Relaxed structures from a DFT study of cyclo[CH2CH2CHCHCH2CHCHCH] adsorbed on Rh(211)

They can include metastable forms and reference structures, such as a clean host or a free molecule. Learned potentials proposed many of the starting structures, and made any amorphous part.

A slab (C8H11Rh72), relaxed in rev-vdW-DF2 with the first 36 atoms held:
91
Lattice="10.4379 0 0 -2.0876 10.227 0 0 0 25" pbc="T T F"
Rh 9.394 0.852 6
Rh 7.307 2.557 6
Rh 5.219 4.261 6
Rh 3.131 5.966 6
Rh 1.044 7.67 6
Rh -1.044 9.375 6
Rh 3.479 0 6.778
Rh 1.392 1.704 6.778
Rh -0.696 3.409 6.778
Rh 7.654 5.114 6.778
Rh 5.567 6.818 6.778
Rh 3.479 8.523 6.778
Rh 5.915 0.852 7.556
Rh 3.827 2.557 7.556
Rh 1.74 4.261 7.556
Rh -0.348 5.966 7.556
Rh 8.002 7.67 7.556
Rh 5.915 9.375 7.556
Rh 0 0 8.334
Rh 8.35 1.704 8.334
Rh 6.263 3.409 8.334
Rh 4.175 5.114 8.334
Rh 2.088 6.818 8.334
Rh 0 8.523 8.334
Rh 2.436 0.852 9.112
Rh 0.348 2.557 9.112
Rh 8.698 4.261 9.112
Rh 6.611 5.966 9.112
Rh 4.523 7.67 9.112
Rh 2.436 9.375 9.112
Rh 6.959 0 9.89
Rh 4.871 1.704 9.89
Rh 2.783 3.409 9.89
Rh 0.696 5.114 9.89
Rh -1.392 6.818 9.89
Rh 6.959 8.523 9.89
Rh 9.384 0.838 10.656
Rh 7.301 2.539 10.651
Rh 5.209 4.246 10.653
Rh 3.12 5.953 10.657
Rh 1.03 7.653 10.654
Rh -1.056 9.358 10.652
Rh 1.373 1.683 11.406
Rh 9.74 3.376 11.427
Rh 7.645 5.088 11.396
Rh 5.557 6.802 11.392
Rh 3.465 8.512 11.389
Rh 1.371 10.208 11.392
Rh 5.895 0.864 12.194
Rh 3.817 2.568 12.197
Rh 1.749 4.267 12.2
Rh -0.324 5.951 12.21
Rh 8.011 7.664 12.177
Rh 5.915 9.381 12.176
Rh 8.336 1.704 13.037
Rh 6.261 3.419 13.023
Rh 4.168 5.12 13.005
Rh 2.104 6.832 13.022
Rh 0.007 8.501 13.033
Rh -2.083 10.212 13.03
Rh 2.45 0.784 13.678
Rh 0.333 2.531 13.709
Rh 8.662 4.266 13.693
Rh 6.604 5.967 13.693
Rh 4.523 7.673 13.692
Rh 2.433 9.362 13.694
Rh 4.877 1.661 14.44
Rh 8.996 6.789 14.417
Rh 6.922 8.488 14.415
Rh 4.837 10.183 14.416
Rh 2.72 3.345 14.546
Rh 0.657 5.125 14.494
H 0.305 2.128 15.614
H 4.575 5.038 15.552
C 1.185 2.776 15.971
C 3.726 4.523 16.025
H 5.019 2.824 16.22
C 3.959 3.156 16.363
C 0.597 4.079 16.373
H 3.038 6.492 16.404
H 2.098 0.905 16.48
C 1.295 5.291 16.589
H -0.464 4.063 16.661
C 2.789 5.471 16.744
C 1.889 1.866 16.984
H 0.716 6.095 17.058
C 3.2 2.471 17.483
H 1.205 1.648 17.828
H 3.019 5.455 17.833
H 3.823 1.688 17.941
H 2.989 3.215 18.273

A slab (C8H11Rh72), relaxed in rev-vdW-DF2 with the first 36 atoms held:
91
Lattice="10.4379 0 0 -2.0876 10.227 0 0 0 25" pbc="T T F"
Rh 9.394 0.852 6
Rh 7.307 2.557 6
Rh 5.219 4.261 6
Rh 3.131 5.966 6
Rh 1.044 7.67 6
Rh -1.044 9.375 6
Rh 3.479 0 6.778
Rh 1.392 1.704 6.778
Rh -0.696 3.409 6.778
Rh 7.654 5.114 6.778
Rh 5.567 6.818 6.778
Rh 3.479 8.523 6.778
Rh 5.915 0.852 7.556
Rh 3.827 2.557 7.556
Rh 1.74 4.261 7.556
Rh -0.348 5.966 7.556
Rh 8.002 7.67 7.556
Rh 5.915 9.375 7.556
Rh 0 0 8.334
Rh 8.35 1.704 8.334
Rh 6.263 3.409 8.334
Rh 4.175 5.114 8.334
Rh 2.088 6.818 8.334
Rh 0 8.523 8.334
Rh 2.436 0.852 9.112
Rh 0.348 2.557 9.112
Rh 8.698 4.261 9.112
Rh 6.611 5.966 9.112
Rh 4.523 7.67 9.112
Rh 2.436 9.375 9.112
Rh 6.959 0 9.89
Rh 4.871 1.704 9.89
Rh 2.783 3.409 9.89
Rh 0.696 5.114 9.89
Rh -1.392 6.818 9.89
Rh 6.959 8.523 9.89
Rh 9.381 0.84 10.654
Rh 7.297 2.546 10.654
Rh 5.213 4.254 10.652
Rh 3.125 5.954 10.656
Rh 1.034 7.655 10.653
Rh -1.053 9.364 10.656
Rh 1.371 1.683 11.395
Rh 9.716 3.396 11.403
Rh 7.624 5.103 11.428
Rh 5.564 6.789 11.435
Rh 3.471 8.495 11.403
Rh 1.375 10.205 11.392
Rh 5.921 0.848 12.179
Rh 3.827 2.558 12.174
Rh 1.734 4.267 12.179
Rh -0.368 5.976 12.191
Rh 7.984 7.653 12.202
Rh 5.932 9.361 12.196
Rh 8.357 1.699 13.039
Rh 6.261 3.399 13.013
Rh 4.163 5.109 13.003
Rh 2.074 6.824 13.039
Rh -0.001 8.533 13.027
Rh -2.082 10.225 13.031
Rh 2.428 0.845 13.692
Rh 0.342 2.546 13.696
Rh 8.71 4.241 13.69
Rh 4.496 7.681 13.695
Rh 2.421 9.372 13.695
Rh 6.584 5.912 13.966
Rh 4.827 1.667 14.414
Rh 2.749 3.358 14.417
Rh 0.69 5.056 14.412
Rh -1.369 6.809 14.444
Rh 4.812 10.218 14.411
Rh 6.921 8.54 14.461
H 4.771 4.901 15.584
H 6.872 3.971 15.799
C 5.556 5.617 15.881
H 4.275 7.337 15.923
C 6.84 5.05 16.003
C 8.278 8.066 16.395
H -1.387 8.843 16.374
C 8.787 6.725 16.526
C 4.961 6.789 16.617
C 6.93 8.559 16.561
H 6.924 9.635 16.785
C 7.972 5.504 16.914
H -0.624 6.692 16.917
H 8.685 4.666 16.965
C 5.851 7.81 17.333
H 4.269 6.359 17.371
H 5.166 8.57 17.743
H 7.573 5.624 17.942
H 6.318 7.329 18.209

A slab (C8H11Rh72), relaxed in rev-vdW-DF2 with the first 36 atoms held:
91
Lattice="10.4379 0 0 -2.0876 10.227 0 0 0 25" pbc="T T F"
Rh 9.394 0.852 6
Rh 7.307 2.557 6
Rh 5.219 4.261 6
Rh 3.131 5.966 6
Rh 1.044 7.67 6
Rh -1.044 9.375 6
Rh 3.479 0 6.778
Rh 1.392 1.704 6.778
Rh -0.696 3.409 6.778
Rh 7.654 5.114 6.778
Rh 5.567 6.818 6.778
Rh 3.479 8.523 6.778
Rh 5.915 0.852 7.556
Rh 3.827 2.557 7.556
Rh 1.74 4.261 7.556
Rh -0.348 5.966 7.556
Rh 8.002 7.67 7.556
Rh 5.915 9.375 7.556
Rh 0 0 8.334
Rh 8.35 1.704 8.334
Rh 6.263 3.409 8.334
Rh 4.175 5.114 8.334
Rh 2.088 6.818 8.334
Rh 0 8.523 8.334
Rh 2.436 0.852 9.112
Rh 0.348 2.557 9.112
Rh 8.698 4.261 9.112
Rh 6.611 5.966 9.112
Rh 4.523 7.67 9.112
Rh 2.436 9.375 9.112
Rh 6.959 0 9.89
Rh 4.871 1.704 9.89
Rh 2.783 3.409 9.89
Rh 0.696 5.114 9.89
Rh -1.392 6.818 9.89
Rh 6.959 8.523 9.89
Rh 1.031 7.651 10.647
Rh 9.382 0.84 10.655
Rh 7.292 2.543 10.658
Rh 5.208 4.246 10.656
Rh 3.118 5.95 10.653
Rh -1.058 9.358 10.653
Rh 1.378 1.693 11.387
Rh 9.716 3.392 11.4
Rh 7.632 5.1 11.408
Rh 5.555 6.799 11.391
Rh 3.464 8.497 11.393
Rh 1.378 10.207 11.388
Rh 5.929 0.841 12.2
Rh 3.831 2.559 12.175
Rh 1.731 4.267 12.179
Rh -0.373 5.974 12.211
Rh 7.997 7.681 12.217
Rh 5.927 9.365 12.202
Rh 10.435 0.005 12.996
Rh 8.353 1.694 13.038
Rh 6.261 3.408 13.044
Rh 4.172 5.114 13.04
Rh 2.061 6.814 13.033
Rh 0.004 8.531 12.997
Rh 4.475 7.658 13.649
Rh 2.433 0.852 13.685
Rh 0.343 2.548 13.692
Rh 8.692 4.232 13.703
Rh 6.608 5.947 13.685
Rh 2.411 9.365 13.692
Rh 4.828 1.662 14.417
Rh 2.75 3.366 14.414
Rh 0.666 5.052 14.417
Rh 4.8 10.182 14.435
Rh -1.388 6.802 14.489
Rh 6.925 8.522 14.609
H -1.283 9.94 15.283
H 5.366 6.689 15.944
C 8.482 9.292 15.884
C -1.198 8.07 16.227
C 6.195 7.328 16.284
H -0.106 8.191 16.299
H 9.6 0.873 16.43
H 4.779 8.935 16.405
C 5.85 8.687 16.541
C 8.713 6.827 16.656
H 7.081 5.484 16.881
C 7.822 10.17 16.938
C 7.273 6.56 17.026
H -1.015 6.129 17.112
C 6.6 9.508 17.567
H 0.218 0.227 17.707
H 8.02 0.041 17.999
H 7.157 6.741 18.117
H 6.911 8.848 18.397

A slab (C8H11Rh72), relaxed in rev-vdW-DF2 with the first 36 atoms held:
91
Lattice="10.4379 0 0 -2.0876 10.227 0 0 0 25" pbc="T T F"
Rh 9.394 0.852 6
Rh 7.307 2.557 6
Rh 5.219 4.261 6
Rh 3.131 5.966 6
Rh 1.044 7.67 6
Rh -1.044 9.375 6
Rh 3.479 0 6.778
Rh 1.392 1.704 6.778
Rh -0.696 3.409 6.778
Rh 7.654 5.114 6.778
Rh 5.567 6.818 6.778
Rh 3.479 8.523 6.778
Rh 5.915 0.852 7.556
Rh 3.827 2.557 7.556
Rh 1.74 4.261 7.556
Rh -0.348 5.966 7.556
Rh 8.002 7.67 7.556
Rh 5.915 9.375 7.556
Rh 0 0 8.334
Rh 8.35 1.704 8.334
Rh 6.263 3.409 8.334
Rh 4.175 5.114 8.334
Rh 2.088 6.818 8.334
Rh 0 8.523 8.334
Rh 2.436 0.852 9.112
Rh 0.348 2.557 9.112
Rh 8.698 4.261 9.112
Rh 6.611 5.966 9.112
Rh 4.523 7.67 9.112
Rh 2.436 9.375 9.112
Rh 6.959 0 9.89
Rh 4.871 1.704 9.89
Rh 2.783 3.409 9.89
Rh 0.696 5.114 9.89
Rh -1.392 6.818 9.89
Rh 6.959 8.523 9.89
Rh 9.379 0.844 10.664
Rh 7.299 2.543 10.654
Rh 5.21 4.252 10.652
Rh 3.126 5.954 10.657
Rh 1.037 7.655 10.655
Rh -1.052 9.366 10.656
Rh 1.373 1.69 11.395
Rh 9.712 3.397 11.421
Rh 7.638 5.087 11.411
Rh 5.563 6.788 11.421
Rh 3.47 8.494 11.403
Rh 1.376 10.204 11.395
Rh 5.922 0.842 12.179
Rh 3.827 2.557 12.174
Rh 1.731 4.268 12.18
Rh -0.374 5.962 12.2
Rh 7.994 7.666 12.184
Rh 5.934 9.361 12.207
Rh 0.008 0.007 13.028
Rh 8.35 1.702 13.046
Rh 6.251 3.394 13.001
Rh 4.171 5.114 13.035
Rh 2.08 6.82 13.035
Rh -0.001 8.529 13.028
Rh 2.434 0.844 13.697
Rh 0.347 2.552 13.693
Rh 4.507 7.667 13.695
Rh 2.42 9.369 13.697
Rh 8.668 4.269 13.817
Rh 6.612 5.939 13.777
Rh 4.838 1.662 14.413
Rh 2.763 3.358 14.416
Rh 0.712 5.063 14.425
Rh -1.332 6.831 14.449
Rh 4.816 10.194 14.419
Rh 6.918 8.479 14.479
H 7.598 3.376 15.746
H 5.745 4.618 15.7
C 6.63 5.271 15.807
C 7.85 4.449 15.862
C 8.28 8.105 16.36
H 8.561 9.166 16.372
H -0.544 4.179 16.453
C -1.051 7.172 16.486
H -0.082 7.688 16.537
C 6.882 7.82 16.513
C 6.29 6.438 16.741
H 5.196 6.564 16.671
C 8.964 4.608 16.884
H 6.299 8.618 16.993
C -1.159 5.997 17.454
H 8.725 3.937 17.736
H 6.482 6.128 17.791
H -0.199 5.915 17.987
H 8.532 6.252 18.223

A slab (C8H11Rh72), relaxed in rev-vdW-DF2 with the first 36 atoms held:
91
Lattice="10.4379 0 0 -2.0876 10.227 0 0 0 25" pbc="T T F"
Rh 9.394 0.852 6
Rh 7.307 2.557 6
Rh 5.219 4.261 6
Rh 3.131 5.966 6
Rh 1.044 7.67 6
Rh -1.044 9.375 6
Rh 3.479 0 6.778
Rh 1.392 1.704 6.778
Rh -0.696 3.409 6.778
Rh 7.654 5.114 6.778
Rh 5.567 6.818 6.778
Rh 3.479 8.523 6.778
Rh 5.915 0.852 7.556
Rh 3.827 2.557 7.556
Rh 1.74 4.261 7.556
Rh -0.348 5.966 7.556
Rh 8.002 7.67 7.556
Rh 5.915 9.375 7.556
Rh 0 0 8.334
Rh 8.35 1.704 8.334
Rh 6.263 3.409 8.334
Rh 4.175 5.114 8.334
Rh 2.088 6.818 8.334
Rh 0 8.523 8.334
Rh 2.436 0.852 9.112
Rh 0.348 2.557 9.112
Rh 8.698 4.261 9.112
Rh 6.611 5.966 9.112
Rh 4.523 7.67 9.112
Rh 2.436 9.375 9.112
Rh 6.959 0 9.89
Rh 4.871 1.704 9.89
Rh 2.783 3.409 9.89
Rh 0.696 5.114 9.89
Rh -1.392 6.818 9.89
Rh 6.959 8.523 9.89
Rh 5.213 4.249 10.649
Rh 9.386 0.84 10.657
Rh 7.302 2.54 10.659
Rh 3.12 5.955 10.66
Rh 1.033 7.652 10.661
Rh -1.055 9.361 10.659
Rh 1.364 1.686 11.423
Rh 9.737 3.38 11.413
Rh 7.65 5.085 11.399
Rh 5.555 6.8 11.392
Rh 3.464 8.508 11.391
Rh 1.367 10.207 11.404
Rh 5.9 0.865 12.206
Rh 3.828 2.562 12.173
Rh 1.741 4.246 12.205
Rh -0.325 5.953 12.2
Rh 8.011 7.66 12.177
Rh 5.912 9.379 12.178
Rh 8.351 1.7 13.039
Rh 6.266 3.416 13.03
Rh 4.182 5.126 13.009
Rh 2.092 6.81 13.047
Rh 0.008 8.502 13.038
Rh 8.344 10.212 13.031
Rh 2.433 0.803 13.696
Rh 8.669 4.265 13.682
Rh 6.601 5.964 13.695
Rh 4.523 7.658 13.692
Rh 2.434 9.345 13.697
Rh 0.367 2.515 13.808
Rh 4.859 1.64 14.432
Rh 2.809 3.417 14.436
Rh 8.996 6.79 14.415
Rh 6.922 8.484 14.416
Rh 4.841 10.169 14.421
Rh 0.646 5.046 14.497
H 1.615 0.628 15.791
H 9.748 1.851 15.941
C 0.297 2.343 15.943
H 4.393 4.697 16.105
C 0.112 3.764 16.283
C 3.456 4.159 16.29
H 4.586 2.332 16.362
C 3.533 2.735 16.366
H 9.484 4.008 16.395
C 1.312 1.386 16.56
C 0.949 4.867 16.63
H 2.682 6.035 16.893
C 2.411 4.973 17.019
H 0.377 5.694 17.071
C 2.575 1.931 17.223
H 0.771 0.781 17.314
H 3.119 1.067 17.639
H 2.277 2.556 18.086
H 2.495 4.775 18.112
